Crystal record: Y4CoRh5Sn4 (Pm)

Y4CoRh5Sn4 was derived from Sc2Rh3Sn2 (R3m; itself a constructed crystal) by replacing 16.7% of the Rh by Co in an ordered pattern, then replacing Sc by Y.

How was it computed?
PBEsol: plane-wave DFT (our DFT code), gave the structure
HSE06: hybrid DFT (our DFT code), at the PBEsol geometry
PET-OMat-S: machine-learned potential, relaxed for itself

Computing times, on virtual CPUs of a shared AMD EPYC server
Method | k-points | One run
PBEsol (our DFT code) | 8×5×5 | 2.4 min on 2 CPUs
r2SCAN (VASP) | 8×5×5 | not given
HSE06 (our DFT code) | 8×5×5 | 3.1 min on 16 CPUs
PET-OMat-S | n/a | under 1 s on 1 CPU
One run is the wall time to compute the 14-atom cell from scratch, at fixed geometry with those k-points, plus any analysis of its bands, orbitals and charges, which differs between methods.

The properties listed below are for a state with no moment on Co. HSE06 tends to make a metal's bands too wide and its moments too large, so a GGA is often nearer to measurement. The density of states is a broadened average over interpolated bands, and can be 20% or more from the value at the Fermi level itself. A review of the runs doubts the density of states, as the average over energy may be far from the value at the Fermi level itself, and can even change the other way.

Where are the atoms?
The crystal is monoclinic, Pm (No. 6), with a = 7.906 Å, b = 4.586 Å, c = 7.947 Å, β = 109.6°. Its sites are Y 1a (0.993, 0, 0.996), 1b (0.997, 1/2, 0.501), 1b (0.530, 1/2, 0.006), 1a (0.532, 0, 0.515); Co 1a (0.624, 0, 0.876); Rh 1b (0.623, 1/2, 0.373), 1b (0.150, 1/2, 0.884), 1a (0.151, 0, 0.383), 1a (0.382, 0, 0.127), 1b (0.381, 1/2, 0.627); Sn 1a (0.262, 0, 0.754), 1b (0.253, 1/2, 0.251), 1a (0.762, 0, 0.248), 1b (0.761, 1/2, 0.759).

What is known of its stability?
At 0 K, PET-OMat-S finds no imaginary vibration in a supercell of 28 atoms.

What does the calculation predict?
Method | Formation energy (eV/atom) | Volume per atom (Å³) | Bulk modulus (GPa) | Density of states within 0.4 eV of E_F (states/eV per atom)
PBEsol | −0.764 | 19.39 | n/a | 0.58
HSE06 | n/a | n/a | n/a | 0.42
PET-OMat-S | −0.741 | 20.22 | 107 | n/a

It has no band gap in PBEsol. It has none in HSE06 either.